Relaxed surfaces of Sm4RhSn4 (C2/m)

Miller indices refer to the conventional cell with roughly a = 11.4 Å, b = 4.6 Å, c = 38.5 Å, beta = 105.0°. A slab's termination, or an adsorbate's site, needn't be the most stable one. Unless it was free, the lattice is the bulk crystal's, which may come from another functional.

A (10-1) slab (8 Rh, 32 Sm and 32 Sn atoms), relaxed in r2SCAN:
72
Lattice="4.5506 0 0 0 37.2105 0 0 0 25.1473" pbc="T T F"
Sm 0 5.421 8.036
Sm 0 9.839 8.145
Sm 0 1.017 8.185
Sm 2.275 19.654 8.213
Sm 2.275 24.086 8.315
Sn 2.275 3.217 8.378
Sn 2.275 11.958 8.417
Sm 2.275 15.064 8.431
Sm 0 33.853 8.36
Sn 2.275 7.616 8.497
Sn 2.275 36.047 8.547
Sn 0 17.461 8.615
Sn 0 26.207 8.596
Sm 0 29.305 8.62
Sn 0 21.855 8.661
Sn 2.275 31.706 8.821
Rh 0 13.046 9.265
Rh 2.275 27.309 9.434
Rh 2.275 9.772 10.233
Rh 0 24.027 10.393
Sn 2.275 5.441 10.516
Sn 2.275 1.109 10.68
Sn 0 15.334 10.714
Sn 0 19.698 10.713
Sn 2.275 29.581 10.908
Sn 2.275 33.974 10.866
Sm 0 7.715 10.965
Sm 0 3.291 11.117
Sn 0 10.952 11.115
Sm 2.275 21.968 11.137
Sm 2.275 17.554 11.296
Sn 2.275 25.2 11.287
Sm 0 36.169 11.283
Sm 0 31.84 11.467
Sm 2.275 13.258 11.577
Sm 0 27.502 11.755
Sm 2.275 9.908 13.392
Sm 0 24.152 13.571
Sm 2.275 5.57 13.68
Sm 2.275 1.241 13.864
Sn 0 12.21 13.86
Sm 0 19.856 13.852
Sm 0 15.442 14.01
Sn 2.275 26.458 14.033
Sm 2.275 34.119 14.03
Sn 0 7.828 14.24
Sm 2.275 29.695 14.182
Sn 0 3.436 14.281
Sn 2.275 17.712 14.435
Sn 2.275 22.076 14.433
Sn 0 36.3 14.467
Sn 0 31.969 14.631
Rh 2.275 13.383 14.754
Rh 0 27.638 14.914
Rh 0 10.1 15.713
Rh 2.275 24.363 15.882
Sn 0 5.703 16.326
Sm 2.275 8.105 16.527
Sn 2.275 15.555 16.486
Sn 2.275 19.949 16.532
Sn 0 1.363 16.601
Sn 2.275 11.203 16.552
Sm 0 22.346 16.716
Sn 0 25.452 16.731
Sn 0 29.794 16.651
Sm 2.275 3.557 16.788
Sm 0 13.324 16.832
Sn 0 34.193 16.769
Sm 0 17.755 16.935
Sm 2.275 27.571 17.002
Sm 2.275 36.393 16.962
Sm 2.275 31.989 17.111

A (20-3) slab (8 Rh, 32 Sm and 32 Sn atoms), relaxed in r2SCAN with the first 31 atoms held:
72
Lattice="4.5506 0 0 -2.2753 37.8397 0 0 0 28.0727" pbc="T T F"
Sn 0 13.202 11.834
Sm 2.275 15.475 12.056
Sn 2.275 7.678 12.207
Sm 2.275 32.002 12.177
Sn 0 34.37 12.243
Sm 0 10.046 12.273
Sm 0 26.573 12.394
Sn 2.275 28.846 12.616
Sn 2.275 3.371 13.027
Sm 0 5.613 13.11
Rh 0 30.079 13.211
Sm 0 22.371 13.323
Sn 2.275 24.694 13.556
Sm 0 1.31 13.947
Sn 0 36.895 13.881
Sm 0 17.919 14.151
Sn 2.275 20.288 14.191
Sm 2.275 12.494 14.376
Sn 0 32.493 14.516
Sn 0 14.761 14.605
Sm 2.275 34.83 14.75
Rh 2.275 27.121 14.836
Rh 2.275 15.979 15.207
Sm 2.275 8.269 15.294
Sn 0 28.339 15.438
Sn 0 10.607 15.527
Sm 2.275 30.606 15.667
Sn 2.275 22.812 15.853
Sm 0 25.18 15.893
Sm 2.275 3.949 16.096
Sn 0 6.205 16.162
Sm 2.275 21.494 7.766
Sn 0 23.81 8.046
Sn 0 19.319 8.514
Sm 2.275 16.852 8.674
Sm 0 11.622 9.108
Sn 2.275 13.765 9.075
Rh 0 15 9.747
Rh 0 26.044 9.668
Sm 0 7.247 9.76
Sn 2.275 27.418 9.755
Sn 2.275 9.496 9.854
Sn 0 21.799 10.185
Sm 2.275 24.231 10.306
Sm 0 29.459 10.309
Sn 2.275 5.115 10.435
Sm 0 2.892 10.576
Sn 0 17.452 10.895
Sm 2.275 19.726 11.135
Sn 2.275 0.78 11.244
Rh 2.275 11.897 11.248
Sm 2.275 36.423 11.405
Sn 2.275 18.455 16.558
Rh 0 13.007 16.728
Sm 0 20.706 16.652
Sm 0 37.494 16.948
Sn 0 1.886 17.043
Sm 0 16.353 17.339
Sn 2.275 14.218 17.411
Sm 2.275 11.142 17.767
Sm 2.275 27.724 17.751
Sm 0 32.97 17.754
Sn 0 8.729 17.872
Sn 2.275 35.401 17.891
Sn 0 29.773 18.301
Rh 2.275 31.148 18.389
Sm 2.275 6.659 18.643
Sn 0 4.453 18.821
Sm 2.275 2.322 19.489
Sn 0 0.059 19.626
Sn 2.275 33.374 20.022
Sm 0 35.691 20.31

A (001) slab (4 Rh, 16 Sm and 16 Sn atoms), relaxed in r2SCAN with the first 27 atoms held:
36
Lattice="4.5506 0 0 -2.2753 5.6912 0 0 0 50.3937" pbc="T T F"
Sn 2.275 1.013 11.983
Rh 0 0.196 13.069
Sm 0 3.386 13.156
Sm 2.275 0.876 15.171
Sn 2.275 4.181 15.216
Sn 0 0.399 17.491
Sm 0 3.522 17.457
Sm 2.275 0.866 19.699
Sn 2.275 3.99 19.665
Sn 0 0.207 21.939
Sm 0 3.513 21.985
Sm 2.275 1.003 24
Rh 2.275 4.192 24.087
Sn 0 3.376 25.173
Sn 0 0.364 26.193
Rh 0 5.242 27.295
Sm 2.275 2.731 27.358
Sm 0 0.213 29.376
Sn 0 3.514 29.426
Sm 2.275 2.852 31.68
Sn 0 5.401 31.691
Sm 0 0.215 33.887
Sn 0 3.324 33.869
Sm 2.275 2.843 36.074
Sn 0 5.41 36.075
Sm 0 0.243 38.27
Sn 0 3.366 38.268
Sn 2.275 0.894 7.746
Sm 2.275 4.271 7.851
Sm 0 1.739 9.783
Rh 0 4.795 9.832
Sn 2.275 4.083 10.995
Sm 2.275 2.907 40.51
Sn 0 5.447 40.493
Sm 0 0.317 42.616
Sn 0 3.679 42.792

A (20-1) slab (8 Rh, 32 Sm and 32 Sn atoms), relaxed in r2SCAN with the first 28 atoms held:
72
Lattice="4.5506 0 0 2.2753 37.4457 0 0 0 28.256" pbc="T T F"
Sm 4.551 7.565 12.041
Sn 4.551 21.828 11.99
Sn 4.551 26.071 12.332
Sn 4.551 10.708 12.565
Sn 4.551 14.951 12.907
Sm 4.551 29.214 12.856
Rh 2.275 27.07 13.269
Sm 4.551 33.694 13.382
Sm 2.275 12.811 13.456
Sn 4.551 19.346 13.619
Sn 2.275 31.454 13.627
Sm 2.275 17.098 13.824
Sm 2.275 0.605 13.868
Rh 4.551 23.761 13.936
Sn 2.275 35.809 14.131
Sm 2.275 4.967 14.393
Sm 2.275 21.594 14.364
Sn 4.551 2.737 14.605
Sm 2.275 9.273 14.779
Sn 2.275 24.744 14.874
Sn 2.275 28.984 15.235
Sn 4.551 7.128 15.314
Sn 4.551 11.368 15.675
Sm 4.551 26.839 15.77
Sn 2.275 33.374 15.944
Sm 4.551 14.518 16.185
Sm 4.551 31.145 16.156
Sn 4.551 0.302 16.418
Sm 2.275 34.248 7.743
Sn 4.551 32.032 8.002
Sm 4.551 1.225 8.248
Sn 4.551 36.429 8.277
Sn 2.275 3.399 8.762
Sm 4.551 5.635 8.785
Sm 4.551 9.995 9.483
Sn 2.275 7.753 9.558
Sn 4.551 29.642 9.657
Sn 2.275 12.049 10.079
Sn 4.551 34.022 10.212
Sm 2.275 27.613 10.467
Sm 2.275 31.742 10.454
Sm 2.275 15.113 10.611
Sn 2.275 0.955 10.729
Sm 2.275 36.176 10.996
Rh 4.551 13.003 11.068
Sn 2.275 5.314 11.241
Sn 4.551 17.457 11.212
Sm 2.275 19.698 11.166
Sm 4.551 3.069 11.471
Rh 2.275 9.629 11.602
Sm 2.275 23.987 11.796
Rh 2.275 12.462 16.626
Sm 4.551 35.521 16.598
Sm 4.551 19.011 16.741
Sm 4.551 23.22 16.914
Sn 4.551 4.635 17.002
Sn 2.275 16.789 16.966
Sm 2.275 2.431 17.087
Rh 4.551 9.068 17.169
Sm 2.275 6.988 17.614
Sn 2.275 21.119 17.624
Sn 2.275 25.323 17.944
Sn 2.275 10.048 18.15
Rh 4.551 26.61 18.56
Sm 2.275 28.323 18.588
Sn 2.275 14.349 18.679
Sm 4.551 12.102 18.755
Sm 4.551 16.477 19.433
Sn 2.275 18.715 19.366
Rh 2.275 23.099 19.446
Sm 4.551 21.217 19.959
Sn 4.551 24.428 20.161
